Relaxed structures from a DFT study of trisilylamine adsorbed on amorphous SiO2 with 4.1 Si-CH3 per nm²

They can include metastable forms and reference structures, such as a clean host or a free molecule. Learned potentials proposed many of the starting structures, and made any amorphous part.

A slab (C6H33NO54Si32), relaxed in r2SCAN+rVV10 with the first 34 atoms held:
126
Lattice="12.0481 0 0 -0.1842 12.0409 0 0 0 32" pbc="T T F"
H 6.495 8.504 5
H 1.397 2.37 5.221
H 5.891 4.253 5.189
H 11.44 11.547 5.236
O 0.269 11.591 5.618
O 0.771 2.226 5.933
O 8.161 3.645 6.092
H 10.633 4.226 6.212
Si 6.606 3.958 6.436
Si 6.571 8.685 6.449
Si 0.771 0.764 6.654
O 7.192 10.182 6.744
H 2.94 4.14 6.884
Si 9.444 3.98 7.027
O 5.941 2.668 7.147
O 7.549 7.546 7.092
O 5.076 8.57 7.086
O 2.237 0.405 7.21
O 6.488 5.182 7.481
O 9.145 0.083 7.704
O 11.695 0.874 7.784
O 9.067 5.368 7.81
O 3.884 10.753 7.875
O 9.703 2.679 7.951
Si 7.654 6.183 7.968
Si 7.948 10.878 8
Si 3.326 0.06 8.346
Si 10.2 1.178 8.301
Si 4.285 9.267 8.312
O 8.806 9.659 8.647
O 2.967 8.441 8.835
O 6.863 11.426 9.101
O 5.329 9.28 9.562
O 2.308 11.819 9.685
Si 2.994 4.308 8.334
O 2.985 5.901 8.483
O 4.469 1.165 8.659
Si 5.355 2.519 8.666
O 4.361 3.744 8.985
O 1.77 3.634 9.162
O 7.33 6.458 9.526
Si 2.847 7.032 9.598
O 6.512 2.627 9.813
O 10.338 1.091 9.902
Si 9.226 9.488 10.204
O 1.421 6.817 10.348
O 10.705 10.052 10.438
O 11.709 3.28 10.591
O 4.146 7.03 10.584
Si 1.28 3.342 10.68
O 9.045 7.977 10.716
Si 7.107 11.457 10.71
O 9.017 3.144 10.82
Si 10.441 2.337 10.936
Si 4.982 8.399 10.916
Si 7.571 2.411 11.024
Si 7.706 7.09 10.962
Si 2.031 0.322 11.131
O 7.923 0.843 11.061
O 8.207 10.359 11.093
O 1.978 1.956 11.198
O 0.345 11.858 11.365
O 6.425 7.961 11.513
O 1.677 4.596 11.675
O 5.888 11.221 11.745
Si 1.182 6.157 11.819
O 3.968 9.253 11.844
Si 11.459 10.612 11.751
O 8.066 5.988 12.065
O 0.334 9.36 12.193
O 2.808 11.674 12.246
O 10.735 1.773 12.408
O 7.052 2.726 12.535
O 11.741 6.183 12.474
O 1.963 7.213 12.8
Si 3.388 10.312 12.93
O 10.414 11.197 12.863
H 10.409 4.316 13.188
H 3.961 2.886 13.311
H 8.922 3.457 13.287
Si 1.167 8.558 13.326
Si 6.002 11.19 13.406
Si 10.316 0.655 13.505
Si 8.572 5.848 13.619
H 7.114 9.078 13.723
H 8.325 10.347 13.707
O 8.752 0.968 13.842
C 9.481 4.247 13.756
O 6.201 0.675 13.927
Si 7.345 1.811 13.891
O 2.268 9.596 13.862
O 4.576 10.648 13.944
H 1.634 2.841 13.964
Si 11.319 6.659 14.02
O 9.727 6.974 13.982
C 7.326 10.097 14.05
Si 2.981 3.352 14.321
H 2.962 4.838 14.356
H 6.307 5.412 14.45
O 0.066 8.049 14.39
H 6.719 7.118 14.588
C 7.107 6.105 14.715
H 0.343 0.664 14.795
H 9.725 3.965 14.777
H 11.96 4.423 14.939
C 11.334 0.816 15.026
H 2.884 0.43 15.075
H 7.305 10.116 15.142
C 11.893 5.448 15.3
H 11.224 1.804 15.479
C 7.124 2.747 15.456
H 6.107 3.144 15.482
H 7.816 3.559 15.643
H 0.836 5.756 15.635
H 11.045 0.067 15.766
H 7.344 5.97 15.771
N 3.413 2.822 15.92
H 11.237 5.461 16.174
Si 3.386 1.123 16.284
H 7.205 2.026 16.274
H 4.731 0.615 16.646
H 4.699 4.991 16.747
Si 3.705 3.975 17.177
H 2.467 0.852 17.421
H 2.466 4.691 17.579
H 4.234 3.239 18.354

A slab (C6H33NO54Si32), relaxed in r2SCAN+rVV10 with the first 34 atoms held:
126
Lattice="12.0481 0 0 -0.1842 12.0409 0 0 0 32" pbc="T T F"
H 6.495 8.504 5
H 1.397 2.37 5.221
H 5.891 4.253 5.189
H 11.44 11.547 5.236
O 0.269 11.591 5.618
O 0.771 2.226 5.933
O 8.161 3.645 6.092
H 10.633 4.226 6.212
Si 6.606 3.958 6.436
Si 6.571 8.685 6.449
Si 0.771 0.764 6.654
O 7.192 10.182 6.744
H 2.94 4.14 6.884
Si 9.444 3.98 7.027
O 5.941 2.668 7.147
O 7.549 7.546 7.092
O 5.076 8.57 7.086
O 2.237 0.405 7.21
O 6.488 5.182 7.481
O 9.145 0.083 7.704
O 11.695 0.874 7.784
O 9.067 5.368 7.81
O 3.884 10.753 7.875
O 9.703 2.679 7.951
Si 7.654 6.183 7.968
Si 7.948 10.878 8
Si 3.326 0.06 8.346
Si 10.2 1.178 8.301
Si 4.285 9.267 8.312
O 8.806 9.659 8.647
O 2.967 8.441 8.835
O 6.863 11.426 9.101
O 5.329 9.28 9.562
O 2.308 11.819 9.685
Si 2.995 4.301 8.337
O 2.969 5.894 8.491
O 4.467 1.167 8.66
Si 5.357 2.52 8.667
O 4.37 3.75 8.984
O 1.786 3.606 9.171
O 7.328 6.457 9.524
Si 2.843 7.033 9.6
O 6.515 2.626 9.816
O 10.335 1.084 9.901
Si 9.223 9.485 10.204
O 1.417 6.832 10.352
O 10.704 10.044 10.439
O 11.717 3.263 10.589
O 4.146 7.028 10.581
Si 1.287 3.335 10.691
O 9.044 7.973 10.715
Si 7.105 11.457 10.712
O 9.024 3.14 10.819
Si 10.445 2.328 10.935
Si 4.986 8.394 10.916
Si 7.576 2.41 11.025
Si 7.707 7.084 10.96
Si 2.026 0.316 11.13
O 7.925 0.842 11.062
O 8.203 10.356 11.093
O 1.986 1.953 11.234
O 0.335 11.864 11.351
O 6.427 7.955 11.513
O 1.665 4.602 11.669
Si 11.463 10.609 11.745
O 5.885 11.229 11.748
Si 1.172 6.16 11.816
O 3.982 9.242 11.86
O 8.067 5.976 12.056
O 0.356 9.368 12.181
O 2.795 11.647 12.234
O 10.739 1.764 12.408
O 7.064 2.728 12.539
O 11.727 6.195 12.462
O 1.954 7.202 12.811
Si 3.387 10.302 12.935
O 10.421 11.187 12.865
H 10.422 4.322 13.172
H 8.948 3.444 13.28
Si 1.166 8.556 13.325
H 4.03 3.121 13.438
Si 5.994 11.202 13.41
Si 10.324 0.645 13.505
Si 8.571 5.834 13.61
C 9.497 4.243 13.744
H 7.087 9.078 13.734
H 8.309 10.337 13.699
O 8.761 0.957 13.841
O 6.207 0.685 13.933
Si 7.36 1.811 13.894
O 2.273 9.582 13.872
Si 11.307 6.669 14.009
O 9.713 6.971 13.979
O 4.563 10.674 13.95
H 1.708 3.147 14.1
C 7.311 10.098 14.052
H 3.006 1.138 14.422
Si 3.054 2.618 14.436
H 6.309 5.371 14.418
O 0.046 8.065 14.377
H 6.697 7.082 14.565
C 7.097 6.074 14.696
H 0.353 0.64 14.796
H 9.751 3.966 14.765
H 11.951 4.436 14.946
C 11.345 0.81 15.023
H 7.3 10.125 15.144
C 11.899 5.467 15.288
H 3.465 5.552 15.267
H 11.249 1.803 15.465
C 7.164 2.743 15.466
H 6.148 3.138 15.521
H 7.86 3.555 15.642
H 0.854 5.774 15.591
H 11.046 0.072 15.771
H 7.323 5.939 15.755
N 3.51 3.074 16.052
H 11.27 5.503 16.181
H 7.269 2.016 16.276
Si 3.646 4.741 16.5
H 4.75 0.844 16.806
H 4.978 5.03 17.09
Si 3.721 1.822 17.235
H 2.454 1.088 17.484
H 2.613 5.133 17.493
H 4.155 2.477 18.497
